Relaxed surfaces of CsTl3Sn4S6 (R3)

Miller indices refer to the conventional cell with roughly a = 13.3 Å, c = 8.2 Å. A slab's termination, or an adsorbate's site, needn't be the most stable one. Unless it was free, the lattice is the bulk crystal's, which may come from another functional.

A (3-1-21) slab (3 Cs, 18 S, 12 Sn and 9 Tl atoms), relaxed in r2SCAN+rVV10 with the first 17 atoms held:
42
Lattice="8.432 0 0 0.0769 13.8474 0 0 0 28.1758" pbc="T T F"
S 7.256 2.933 12.024
Tl 6.555 13.835 12.027
Tl 7.331 6.494 12.169
Tl 4.37 3.545 13.39
S 1.677 5.287 13.376
Sn 0.298 10.486 13.905
S 4.005 0.445 14.101
Cs 4.402 10.697 14.096
Sn 0.029 3.503 14.175
S 7.093 8.609 14.35
S 7.444 12.505 14.807
S 6.522 5.028 14.956
Sn 5.575 7.183 15.883
Sn 5.693 0.174 15.998
Tl 0.908 6.942 16.007
S 1.686 9.888 16.003
Tl 1.761 13.449 16.149
Tl 5.174 13.272 8.656
Tl 1.826 10.172 9.194
S 7.644 11.719 9.673
Cs 1.409 4.226 9.945
Sn 5.72 3.51 10.008
S 3.963 1.623 10.409
S 1.272 7.801 10.574
S 4.473 5.529 10.743
Sn 6.207 10.143 10.691
S 4.11 11.69 10.88
Sn 2.816 13.808 11.92
Sn 3.015 7.206 12.188
Sn 1.473 3.418 17.284
S 4.761 11.979 17.308
S 8.154 1.591 17.623
Tl 7.509 10.614 17.614
S 6.613 7.445 18.192
Sn 2.931 10.384 18.197
S 3.14 1.786 18.382
Cs 5.812 4.011 18.506
Sn 0.519 7.142 19.083
S 1.484 12.228 19.18
S 0.767 4.74 19.388
Sn 1.063 0.947 19.683
Tl 4.321 13.319 19.813

A (01-12) slab (3 Cs, 18 S, 12 Sn and 9 Tl atoms), relaxed in r2SCAN+rVV10 with the first 20 atoms held:
42
Lattice="8.432 0 0 0 13.7537 0 0 0 29.9093" pbc="T T F"
S 7.016 5.619 12.196
S 7.247 11.692 12.836
S 6.79 1.781 12.999
Tl 4.47 13.339 13.284
S 3.66 10.192 13.395
Sn 0.221 6.938 13.605
Sn 0.046 0 13.707
Cs 4.325 6.877 13.883
S 1.609 4.819 14.128
Tl 7.155 3.938 15.337
Tl 6.478 10.231 15.579
Sn 2.814 3.235 15.69
Sn 2.713 10.457 15.726
S 7.367 7.157 15.805
S 4.231 12.496 16.203
S 4.462 4.815 16.842
S 4.005 8.658 17.006
Tl 1.684 6.462 17.291
S 0.875 3.315 17.401
Sn 5.693 6.877 17.713
S 1.337 12.411 8.493
Tl 7.192 6.037 9.323
S 6.492 3.383 9.501
Sn 2.958 0.003 9.582
Cs 6.997 13.748 9.75
S 4.357 11.558 10.183
Tl 1.527 10.669 10.713
Tl 0.678 3.196 11.439
Sn 5.397 3.525 11.657
Sn 5.648 10.102 11.67
S 1.754 0.393 11.97
Cs 1.3 13.622 17.491
Sn 5.691 0.222 17.619
S 6.892 12.038 18.629
Sn 7.224 2.794 18.789
Tl 4.124 10.953 19.102
S 4.074 1.009 19.422
Tl 3.15 3.766 19.42
S 8.427 1.448 20.521
S 1.544 12.015 20.694
Sn 7.543 12.749 20.997
Sn 2.403 0.485 21.364

A (0001) slab (4 Cs, 24 S, 16 Sn and 12 Tl atoms), relaxed in r2SCAN+rVV10 with the first 24 atoms held:
56
Lattice="13.7537 0 0 6.8769 11.9111 0 0 0 27.7616" pbc="T T F"
S 8.934 1.33 11.986
S 3.562 3.508 11.986
S 8.134 7.072 11.986
Tl 14.169 4.308 12.154
Tl 10.4 9.398 12.154
Tl 16.693 10.116 12.154
Cs 6.877 3.97 12.668
S 11.973 6.589 12.665
S 15.815 7.075 12.665
S 13.473 10.159 12.665
Sn 3.297 1.832 13.862
Sn 10.518 1.939 13.862
Sn 13.754 7.941 13.899
Sn 6.815 8.14 13.862
S 15.011 3.102 14.822
S 8.934 9.271 14.822
S 17.316 11.449 14.822
Tl 7.292 0.337 14.99
Tl 3.523 5.428 14.99
Tl 9.816 6.146 14.99
Cs 0 0 15.505
S 5.096 2.618 15.502
S 8.938 3.104 15.502
S 6.596 6.189 15.502
S 16.056 5.257 9.049
S 10.278 7.289 9.049
S 14.927 11.276 9.049
Sn 14.02 3.779 9.116
Sn 10.017 9.79 9.116
Sn 17.224 10.252 9.116
S 11.662 0.424 9.181
S 1.413 1.6 9.181
S 7.556 9.887 9.181
Tl 9.448 2.247 9.306
Tl 4.099 2.606 9.306
Tl 7.084 7.059 9.306
Cs 13.754 7.941 9.716
Sn 0 0 10.612
Sn 6.782 0.257 11.095
Sn 10.14 5.745 11.095
Sn 3.708 5.909 11.095
Sn 6.877 3.97 16.717
Sn 14.172 3.722 17.26
Sn 9.891 9.688 17.26
Sn 17.198 10.412 17.26
S 16.064 5.293 17.675
S 10.306 7.264 17.675
S 14.891 11.265 17.675
S 11.617 0.532 18.12
S 1.529 1.585 18.12
S 7.485 9.795 18.12
Cs 13.754 7.941 18.238
Tl 9.085 1.849 18.545
Tl 3.935 3.119 18.545
Tl 7.61 6.944 18.545
Sn 0 0 19.479

A (10-11) slab (4 Cs, 24 S, 16 Sn and 12 Tl atoms), relaxed in r2SCAN+rVV10 with the first 22 atoms held:
56
Lattice="8.432 0 0 -2.8619 15.9176 0 0 0 30.227" pbc="T T F"
Tl -1.177 7.748 13.016
Tl 1.608 15.707 13.016
Tl 0.831 3.907 13.434
Tl 3.616 11.866 13.434
Sn 2.831 7.894 13.59
Sn -2.816 15.853 13.59
Sn 5.498 4.028 13.675
Sn -0.149 11.987 13.675
S 6.79 1.83 13.875
S 1.143 9.789 13.875
S 7.016 5.551 15.114
S 1.369 13.51 15.114
S 1.609 3.887 16.38
S 4.394 11.846 16.38
Sn 2.814 1.732 16.932
Sn 5.599 9.691 16.932
Tl 7.155 2.517 16.981
Sn 0.221 5.981 16.994
Tl 1.508 10.476 16.981
Sn 3.006 13.94 16.994
Cs 4.325 5.788 17.204
Cs -1.322 13.747 17.204
S 6.825 8.546 9.446
S 4.167 0.37 9.589
S 1.769 3.635 9.56
Tl 4.667 6.507 9.764
Cs 1.414 9.991 9.768
Tl -1.317 14.466 9.915
Sn 0.275 5.641 9.958
Sn 2.534 14.121 9.971
Cs 7.225 1.886 10.118
Sn 3.317 2.396 11.097
Sn 6.147 9.996 11.217
S 6.557 5.033 11.526
S 3.962 8.809 11.533
S 0.727 12.954 11.465
S 1.53 0.711 11.786
S 4.286 14.502 11.805
S 1.259 6.617 12.102
S 0.858 0.91 18.31
S 3.798 8.907 18.707
S -1.197 10.293 18.736
S 4.357 2.521 18.859
S 7.175 5.469 19.021
S 1.758 12.948 18.969
Sn 2.099 7.476 19.851
Tl 1.483 3.458 20.043
Tl 4.396 11.722 20.116
Sn 5.542 4.03 20.505
Tl 6.156 7.926 20.509
Sn 0.008 11.819 20.501
Sn 8.325 0.051 20.636
S -1.721 13.622 20.622
Tl 0.686 15.882 20.716
S 3.7 5.858 20.774
S 1.419 1.336 22
